Relaxed structures: RbBaRhF6

In RbBaRhF6, every Ba atom was replaced by Ca, Sr or Pb. Each began in the structure of RbBaRhF6, and the atoms and the lattice relaxed within its symmetry.

RbBaRhF6 (F-43m), relaxed in PBEsol (Quantum ESPRESSO):
{"group": "F-43m", "cell": {"a": 8.213}, "sites": [["Ba", "4b", 0, 0, 0.5], ["F", "24g", 0.0103, 0.25, 0.25], ["Rb", "4a", 0, 0, 0], ["Rh", "4c", 0.25, 0.25, 0.25]]}

RbBaRhF6 (F-43m), relaxed in WC (GPAW):
{"group": "F-43m", "cell": {"a": 8.231}, "sites": [["Ba", "4b", 0, 0, 0.5], ["F", "24g", 0.0093, 0.25, 0.25], ["Rb", "4a", 0, 0, 0], ["Rh", "4c", 0.25, 0.25, 0.25]]}

RbBaRhF6 (F-43m), relaxed in LDA (SIESTA):
{"group": "F-43m", "cell": {"a": 8.012}, "sites": [["Ba", "4b", 0, 0, 0.5], ["F", "24g", 0.0059, 0.25, 0.25], ["Rb", "4a", 0, 0, 0], ["Rh", "4c", 0.25, 0.25, 0.25]]}

RbCaRhF6 (F-43m), unstable to distortion according to a learned potential, relaxed in PBEsol (Quantum ESPRESSO):
{"group": "F-43m", "cell": {"a": 7.932}, "sites": [["Ca", "4b", 0, 0, 0.5], ["F", "24g", 0.003, 0.25, 0.25], ["Rb", "4a", 0, 0, 0], ["Rh", "4c", 0.25, 0.25, 0.25]]}

RbCaRhF6 (F-43m), unstable to distortion according to a learned potential, relaxed in r2SCAN (VASP):
{"group": "F-43m", "cell": {"a": 7.96}, "sites": [["Ca", "4b", 0, 0, 0.5], ["F", "24g", 0.0027, 0.25, 0.25], ["Rb", "4a", 0, 0, 0], ["Rh", "4c", 0.25, 0.25, 0.25]]}

RbCaRhF6 (F-43m), unstable to distortion according to a learned potential, relaxed in WC (GPAW):
{"group": "F-43m", "cell": {"a": 7.955}, "sites": [["Ca", "4b", 0, 0, 0.5], ["F", "24g", 0.0021, 0.25, 0.25], ["Rb", "4a", 0, 0, 0], ["Rh", "4c", 0.25, 0.25, 0.25]]}

RbCaRhF6 (F-43m), unstable to distortion according to a learned potential, relaxed in LDA (SIESTA):
{"group": "F-43m", "cell": {"a": 7.734}, "sites": [["Ca", "4b", 0, 0, 0.5], ["F", "24g", 0.0016, 0.25, 0.75], ["Rb", "4a", 0, 0, 0], ["Rh", "4c", 0.25, 0.25, 0.25]]}

RbSrRhF6 (F-43m), unstable to distortion according to a learned potential, relaxed in PBEsol (Quantum ESPRESSO):
{"group": "F-43m", "cell": {"a": 8.038}, "sites": [["F", "24g", 0.0058, 0.25, 0.25], ["Rb", "4a", 0, 0, 0], ["Rh", "4c", 0.25, 0.25, 0.25], ["Sr", "4b", 0, 0, 0.5]]}

RbSrRhF6 (F-43m), unstable to distortion according to a learned potential, relaxed in r2SCAN (VASP):
{"group": "F-43m", "cell": {"a": 8.071}, "sites": [["F", "24g", 0.0055, 0.25, 0.25], ["Rb", "4a", 0, 0, 0], ["Rh", "4c", 0.25, 0.25, 0.25], ["Sr", "4b", 0, 0, 0.5]]}

RbSrRhF6 (F-43m), unstable to distortion according to a learned potential, relaxed in WC (GPAW):
{"group": "F-43m", "cell": {"a": 8.059}, "sites": [["F", "24g", 0.0048, 0.25, 0.25], ["Rb", "4a", 0, 0, 0], ["Rh", "4c", 0.25, 0.25, 0.25], ["Sr", "4b", 0, 0, 0.5]]}

RbSrRhF6 (F-43m), unstable to distortion according to a learned potential, relaxed in LDA (SIESTA):
{"group": "F-43m", "cell": {"a": 7.839}, "sites": [["F", "24g", 0.0012, 0.25, 0.25], ["Rb", "4a", 0, 0, 0], ["Rh", "4c", 0.25, 0.25, 0.25], ["Sr", "4b", 0, 0, 0.5]]}

RbPbRhF6 (F-43m), unstable to distortion according to a learned potential, relaxed in PBEsol (Quantum ESPRESSO):
{"group": "F-43m", "cell": {"a": 8.062}, "sites": [["F", "24g", 0.0065, 0.25, 0.25], ["Pb", "4b", 0, 0, 0.5], ["Rb", "4a", 0, 0, 0], ["Rh", "4c", 0.25, 0.25, 0.25]]}

RbPbRhF6 (F-43m), unstable to distortion according to a learned potential, relaxed in r2SCAN (VASP):
{"group": "F-43m", "cell": {"a": 8.09}, "sites": [["F", "24g", 0.006, 0.25, 0.25], ["Pb", "4b", 0, 0, 0.5], ["Rb", "4a", 0, 0, 0], ["Rh", "4c", 0.25, 0.25, 0.25]]}

RbPbRhF6 (F-43m), unstable to distortion according to a learned potential, relaxed in WC (GPAW):
{"group": "F-43m", "cell": {"a": 8.066}, "sites": [["F", "24g", 0.005, 0.25, 0.25], ["Pb", "4b", 0, 0, 0.5], ["Rb", "4a", 0, 0, 0], ["Rh", "4c", 0.25, 0.25, 0.25]]}

RbPbRhF6 (F-43m), unstable to distortion according to a learned potential, relaxed in LDA (SIESTA):
{"group": "F-43m", "cell": {"a": 7.875}, "sites": [["F", "24g", 0.0022, 0.25, 0.25], ["Pb", "4b", 0, 0, 0.5], ["Rb", "4a", 0, 0, 0], ["Rh", "4c", 0.25, 0.25, 0.25]]}

RbPbRhF6 (F-43m), held on the lattice of RbBaRhF6, relaxed in HSE06 (VASP):
{"group": "F-43m", "cell": {"a": 8.338}, "sites": [["F", "24g", 0.0141, 0.25, 0.25], ["Pb", "4b", 0, 0, 0.5], ["Rb", "4a", 0, 0, 0], ["Rh", "4c", 0.25, 0.25, 0.25]]}

RbPbRhF6 (F-43m), held on the lattice of RbBaRhF6, relaxed in PBEsol (Quantum ESPRESSO):
{"group": "F-43m", "cell": {"a": 8.213}, "sites": [["F", "24g", 0.0104, 0.25, 0.25], ["Pb", "4b", 0, 0, 0.5], ["Rb", "4a", 0, 0, 0], ["Rh", "4c", 0.25, 0.25, 0.25]]}

RbPbRhF6 (F-43m), held on the lattice of RbBaRhF6, relaxed in r2SCAN (VASP):
{"group": "F-43m", "cell": {"a": 8.244}, "sites": [["F", "24g", 0.0099, 0.25, 0.25], ["Pb", "4b", 0, 0, 0.5], ["Rb", "4a", 0, 0, 0], ["Rh", "4c", 0.25, 0.25, 0.25]]}

RbPbRhF6 (F-43m), held on the lattice of RbBaRhF6, relaxed in WC (GPAW):
{"group": "F-43m", "cell": {"a": 8.231}, "sites": [["F", "24g", 0.0093, 0.25, 0.25], ["Pb", "4b", 0, 0, 0.5], ["Rb", "4a", 0, 0, 0], ["Rh", "4c", 0.25, 0.25, 0.25]]}

RbPbRhF6 (F-43m), held on the lattice of RbBaRhF6, relaxed in LDA (SIESTA):
{"group": "F-43m", "cell": {"a": 8.012}, "sites": [["F", "24g", 0.0059, 0.25, 0.25], ["Pb", "4b", 0, 0, 0.5], ["Rb", "4a", 0, 0, 0], ["Rh", "4c", 0.25, 0.25, 0.25]]}
